Relaxed structures from a DFT study of SiMe3(NHSiMe3) adsorbed on bare CoSi2(111), ending in a Si-Co-Si trilayer

They can include metastable forms and reference structures, such as a clean host or a free molecule. Learned potentials proposed many of the starting structures, and made any amorphous part.

A slab (C6Co27H19NSi56), relaxed in r2SCAN+rVV10 with the first 27 atoms held:
109
Lattice="11.2586 0 0 -5.6293 9.7502 0 0 0 32" pbc="T T F"
Si 0 0 5
Si 3.753 0 5
Si 7.506 0 5
Si -1.876 3.25 5
Si 1.876 3.25 5
Si 5.629 3.25 5
Si -3.753 6.5 5
Si 0 6.5 5
Si 3.753 6.5 5
Co 0 2.167 5.766
Co 3.753 2.167 5.766
Co 7.506 2.167 5.766
Co -1.876 5.417 5.766
Co 1.876 5.417 5.766
Co 5.629 5.417 5.766
Co -3.753 8.667 5.766
Co 0 8.667 5.766
Co 3.753 8.667 5.766
Si 1.876 1.083 6.532
Si 5.629 1.083 6.532
Si 9.382 1.083 6.532
Si 0 4.333 6.532
Si 3.753 4.333 6.532
Si 7.506 4.333 6.532
Si -1.876 7.583 6.532
Si 1.876 7.583 6.532
Si 5.629 7.583 6.532
Si 0.009 2.165 8.043
Si 3.756 2.165 8.041
Si 7.51 2.162 8.045
Si -1.868 5.416 8.043
Si 1.882 5.413 8.04
Si 5.632 5.415 8.043
Si -3.747 8.664 8.041
Si 0.005 8.661 8.041
Si 3.758 8.661 8.043
Co 1.883 1.081 8.844
Co 5.631 1.078 8.841
Co 9.389 1.08 8.842
Co 0.008 4.331 8.843
Co 3.755 4.331 8.844
Co 7.511 4.332 8.842
Co -1.87 7.582 8.844
Co 1.881 7.577 8.843
Co 5.634 7.58 8.843
Si -1.87 3.248 9.626
Si 1.881 3.247 9.64
Si 5.633 3.247 9.625
Si -3.748 6.499 9.63
Si 0.005 6.497 9.638
Si 3.758 6.497 9.639
Si -5.622 9.747 9.631
Si -1.873 9.747 9.639
Si 1.88 9.745 9.623
Si 1.888 1.078 11.138
Si 5.639 1.077 11.135
Si 9.395 1.078 11.141
Si 0.012 4.328 11.138
Si 3.761 4.328 11.139
Si 7.518 4.328 11.141
Si -1.866 7.578 11.137
Si 1.887 7.574 11.139
Si 5.64 7.577 11.137
Co -1.868 3.244 11.919
Co 1.886 3.247 11.938
Co 5.639 3.245 11.916
Co -3.743 6.496 11.923
Co 0.01 6.494 11.935
Co 3.76 6.493 11.938
Co -5.619 9.745 11.925
Co -1.867 9.746 11.937
Co 1.886 9.745 11.913
Si 0.007 2.164 12.587
Si 3.758 2.161 12.581
Si 7.509 2.161 12.586
Si -1.869 5.413 12.585
Si 1.882 5.413 12.604
Si 5.636 5.416 12.578
Si -3.748 8.662 12.59
Si 0.003 8.663 12.577
Si 3.762 8.663 12.577
H 9.46 1.073 14.909
H 7.524 4.384 14.852
H 1.642 8.576 15.019
H 4.501 3.625 15.085
H 6.017 1.304 15.562
C 7.558 4.471 15.941
C 9.532 0.996 15.998
C 1.738 8.583 16.108
H 10.31 0.264 16.23
C 4.601 3.732 16.169
H 7.352 5.513 16.198
N 6.638 1.65 16.284
H 8.582 4.247 16.253
H 9.868 1.968 16.37
H 4.357 4.769 16.414
H 2.483 7.827 16.371
H 0.78 8.27 16.532
H 3.852 3.09 16.639
Si 7.877 0.517 16.735
Si 6.329 3.3 16.735
C 8.076 0.439 18.593
C 6.454 3.521 18.587
H 7.48 3.43 18.948
H 6.104 4.521 18.858
H 3.144 9.388 18.852
H 8.475 1.363 19.012
H 7.126 0.229 19.089
H 5.843 2.794 19.126

A slab (C6Co27H19NSi56), relaxed in r2SCAN+rVV10 with the first 27 atoms held:
109
Lattice="11.2586 0 0 -5.6293 9.7502 0 0 0 32" pbc="T T F"
Si 0 0 5
Si 3.753 0 5
Si 7.506 0 5
Si -1.876 3.25 5
Si 1.876 3.25 5
Si 5.629 3.25 5
Si -3.753 6.5 5
Si 0 6.5 5
Si 3.753 6.5 5
Co 0 2.167 5.766
Co 3.753 2.167 5.766
Co 7.506 2.167 5.766
Co -1.876 5.417 5.766
Co 1.876 5.417 5.766
Co 5.629 5.417 5.766
Co -3.753 8.667 5.766
Co 0 8.667 5.766
Co 3.753 8.667 5.766
Si 1.876 1.083 6.532
Si 5.629 1.083 6.532
Si 9.382 1.083 6.532
Si 0 4.333 6.532
Si 3.753 4.333 6.532
Si 7.506 4.333 6.532
Si -1.876 7.583 6.532
Si 1.876 7.583 6.532
Si 5.629 7.583 6.532
Si 0.002 2.16 8.042
Si 3.76 2.162 8.043
Si 7.513 2.16 8.039
Si -1.873 5.411 8.044
Si 1.883 5.416 8.044
Si 5.637 5.414 8.042
Si -3.75 8.662 8.043
Si 0.009 8.667 8.043
Si 3.759 8.667 8.039
Co 1.88 1.078 8.843
Co 5.638 1.081 8.845
Co 9.386 1.08 8.846
Co 0.003 4.328 8.842
Co 3.761 4.331 8.844
Co 7.511 4.326 8.843
Co -1.87 7.581 8.841
Co 1.885 7.585 8.844
Co 5.632 7.582 8.841
Si 7.512 0 9.645
Si -1.872 3.245 9.642
Si 1.882 3.246 9.618
Si 5.635 3.246 9.638
Si -3.749 6.496 9.621
Si 0.007 6.498 9.623
Si 3.758 6.499 9.635
Si -5.627 9.746 9.638
Si -1.869 9.748 9.629
Si 1.886 1.075 11.138
Si 5.644 1.078 11.14
Si 9.39 1.076 11.14
Si 0.007 4.326 11.137
Si 3.769 4.329 11.139
Si 7.517 4.323 11.139
Si -1.865 7.579 11.139
Si 1.891 7.584 11.138
Si 5.639 7.579 11.135
Co -1.868 3.244 11.943
Co 1.885 3.245 11.906
Co 5.641 3.245 11.936
Co -3.742 6.493 11.911
Co 0.009 6.497 11.913
Co 3.765 6.497 11.931
Co -5.621 9.743 11.936
Co -1.867 9.744 11.922
Co 1.887 9.746 11.946
Si 0.004 2.16 12.579
Si 3.761 2.162 12.577
Si 7.512 2.163 12.605
Si -1.865 5.413 12.578
Si 1.884 5.419 12.559
Si 5.638 5.416 12.585
Si -3.748 8.661 12.579
Si 0.007 8.663 12.588
Si 3.759 8.663 12.601
H -2.036 7.444 14.813
H 1.587 3.547 15.002
H 7.523 4.698 15.049
H 1.434 6.697 15.451
H -1.146 4.138 15.65
C -2.142 7.543 15.896
C 1.572 3.43 16.089
C 7.413 4.997 16.096
H -3.016 8.173 16.09
H 6.535 5.645 16.157
H 1.094 2.472 16.312
H -1.261 8.076 16.262
H 2.611 3.369 16.424
N -0.96 4.835 16.36
C 1.512 6.473 16.519
H 7.209 4.094 16.678
Si -2.309 5.865 16.715
H 2.572 6.46 16.787
Si 0.682 4.843 16.926
H 1.049 7.302 17.062
C -2.43 6.168 18.556
C 0.768 4.585 18.777
H -3.341 6.728 18.784
H -1.59 6.762 18.923
H 0.27 3.656 19.065
H 1.81 4.521 19.103
H -2.455 5.235 19.122
H 0.3 5.398 19.334

A slab (C6Co27H19NSi56), relaxed in rev-vdW-DF2 with the first 27 atoms held:
109
Lattice="11.3464 0 0 -5.6732 9.8263 0 0 0 32.2496" pbc="T T F"
Si 0 0 5.039
Si 3.782 0 5.039
Si 7.564 0 5.039
Si -1.891 3.275 5.039
Si 1.891 3.275 5.039
Si 5.673 3.275 5.039
Si -3.782 6.551 5.039
Si 0 6.551 5.039
Si 3.782 6.551 5.039
Co 0 2.184 5.811
Co 3.782 2.184 5.811
Co 7.565 2.184 5.811
Co -1.891 5.459 5.811
Co 1.891 5.459 5.811
Co 5.673 5.459 5.811
Co -3.782 8.735 5.811
Co 0 8.735 5.811
Co 3.782 8.735 5.811
Si 1.891 1.091 6.583
Si 5.673 1.091 6.583
Si 9.455 1.091 6.583
Si 0 4.367 6.583
Si 3.782 4.367 6.583
Si 7.564 4.367 6.583
Si -1.891 7.642 6.583
Si 1.891 7.642 6.583
Si 5.673 7.642 6.583
Si 0.007 2.184 8.104
Si 3.785 2.183 8.102
Si 7.567 2.181 8.106
Si -1.884 5.46 8.104
Si 1.895 5.458 8.101
Si 5.675 5.458 8.104
Si -3.778 8.733 8.102
Si 0.004 8.731 8.102
Si 3.785 8.73 8.104
Co 1.897 1.091 8.917
Co 5.675 1.088 8.913
Co 9.461 1.09 8.914
Co 0.006 4.367 8.916
Co 3.784 4.367 8.915
Co 7.569 4.367 8.913
Co -1.886 7.643 8.917
Co 1.894 7.639 8.916
Co 5.676 7.641 8.916
Si -1.885 3.275 9.718
Si 1.895 3.274 9.728
Si 5.676 3.274 9.714
Si 0.004 6.549 9.73
Si 3.786 6.549 9.729
Si -3.778 6.551 9.721
Si -5.668 9.825 9.722
Si -1.888 9.825 9.729
Si 1.895 9.824 9.717
Si 1.901 1.088 11.232
Si 5.683 1.087 11.229
Si 9.466 1.089 11.233
Si 0.01 4.364 11.232
Si 3.789 4.364 11.232
Si 7.575 4.364 11.232
Si -1.881 7.639 11.232
Si 1.9 7.637 11.233
Si 5.682 7.639 11.231
Co -1.885 3.272 12.028
Co 1.899 3.275 12.042
Co 5.682 3.273 12.022
Co -3.773 6.55 12.031
Co 0.009 6.547 12.044
Co 3.787 6.546 12.044
Co -5.664 9.824 12.034
Co -1.883 9.823 12.044
Co 1.9 9.824 12.027
Si 0.005 2.184 12.726
Si 3.786 2.18 12.717
Si 7.565 2.182 12.732
Si -1.885 5.458 12.727
Si 1.895 5.457 12.742
Si 5.679 5.461 12.716
Si -3.779 8.733 12.731
Si 0.002 8.734 12.721
Si 3.79 8.733 12.721
H 9.517 1.162 15.002
H 7.591 4.461 15.025
H 4.524 3.656 15.157
H 1.657 8.716 15.217
H 6.032 1.335 15.75
C 9.601 1.148 16.101
C 7.562 4.571 16.121
C 4.59 3.771 16.251
H 7.313 5.62 16.348
C 1.817 8.741 16.307
H 10.417 0.457 16.368
N 6.677 1.725 16.44
H 9.899 2.16 16.42
H 8.58 4.38 16.497
H 4.312 4.81 16.489
H 2.612 8.013 16.538
H 3.837 3.108 16.707
H 0.892 8.396 16.794
Si 7.97 0.635 16.889
Si 6.316 3.38 16.879
C 6.359 3.616 18.743
C 8.22 0.612 18.752
H 6.011 4.631 18.994
H 3.273 9.653 19.015
H 8.618 1.564 19.133
H 7.372 3.507 19.157
H 7.282 0.399 19.285
H 5.704 2.896 19.257

A slab (C6Co27H19NSi56), relaxed in vdW-DF2 with the first 27 atoms held:
109
Lattice="11.6053 0 0 -5.8027 10.0505 0 0 0 32.9856" pbc="T T F"
Si 0 0 5.154
Si 3.869 0 5.154
Si 7.737 0 5.154
Si -1.934 3.35 5.154
Si 1.934 3.35 5.154
Si 5.802 3.35 5.154
Si -3.869 6.7 5.154
Si 0 6.7 5.154
Si 3.869 6.7 5.154
Co 0 2.234 5.944
Co 3.869 2.234 5.944
Co 7.737 2.234 5.944
Co -1.934 5.584 5.944
Co 1.934 5.584 5.944
Co 5.802 5.584 5.944
Co -3.869 8.934 5.944
Co 0 8.934 5.944
Co 3.869 8.934 5.944
Si 1.934 1.116 6.733
Si 5.802 1.116 6.733
Si 9.671 1.116 6.733
Si 0 4.466 6.733
Si 3.869 4.466 6.733
Si 7.737 4.466 6.733
Si -1.934 7.817 6.733
Si 1.934 7.817 6.733
Si 5.802 7.817 6.733
Si 0.01 2.232 8.282
Si 3.875 2.231 8.281
Si 7.743 2.23 8.284
Si -1.924 5.582 8.282
Si 1.942 5.58 8.28
Si 5.809 5.581 8.282
Si -3.861 8.931 8.281
Si 0.008 8.929 8.281
Si 3.876 8.929 8.282
Co 1.943 1.114 9.126
Co 5.807 1.112 9.122
Co 9.68 1.114 9.122
Co 0.009 4.465 9.125
Co 3.874 4.465 9.125
Co 7.745 4.466 9.123
Co -1.926 7.815 9.126
Co 1.942 7.811 9.124
Co 5.81 7.813 9.126
Si -1.926 3.348 9.962
Si 1.942 3.347 9.972
Si 5.809 3.347 9.959
Si -3.861 6.698 9.968
Si 0.007 6.697 9.971
Si 3.876 6.697 9.971
Si -5.795 10.047 9.965
Si -1.928 10.047 9.971
Si 1.941 10.047 9.959
Si 1.951 1.111 11.501
Si 5.818 1.11 11.498
Si 9.688 1.11 11.5
Si 0.017 4.461 11.501
Si 3.883 4.461 11.501
Si 7.754 4.461 11.5
Si -1.918 7.811 11.502
Si 1.95 7.808 11.501
Si 5.818 7.81 11.501
Co -1.92 3.344 12.316
Co 1.949 3.347 12.329
Co 5.817 3.345 12.312
Co -3.852 6.696 12.324
Co 0.016 6.694 12.329
Co 3.88 6.692 12.329
Co -5.786 10.045 12.32
Co -1.921 10.045 12.329
Co 1.949 10.044 12.311
Si 3.877 2.228 13.048
Si 5.814 5.584 13.05
Si 0.007 8.931 13.048
Si 3.881 8.929 13.046
Si 0.01 2.232 13.054
Si 7.743 2.227 13.051
Si -1.923 5.581 13.055
Si 1.943 5.581 13.067
Si -3.861 8.93 13.059
H 9.771 1.106 15.527
H 7.904 4.427 15.546
H 4.811 3.652 15.693
H 1.701 8.895 15.694
H 6.268 1.309 16.308
C 9.856 1.045 16.616
C 7.901 4.516 16.637
H 10.647 0.324 16.849
C 4.888 3.799 16.775
C 1.881 8.886 16.773
H 7.7 5.564 16.887
N 6.925 1.678 16.99
H 10.187 2.025 16.974
H 8.912 4.281 16.987
H 4.653 4.849 16.98
H 2.661 8.143 16.968
H 4.117 3.186 17.252
H 0.964 8.543 17.263
Si 8.205 0.542 17.405
Si 6.614 3.358 17.414
C 8.465 0.47 19.279
C 6.676 3.605 19.29
H 6.386 4.63 19.543
H 3.387 9.739 19.526
H 8.854 1.411 19.678
H 7.678 3.443 19.694
H 7.534 0.245 19.806
H 5.994 2.925 19.807
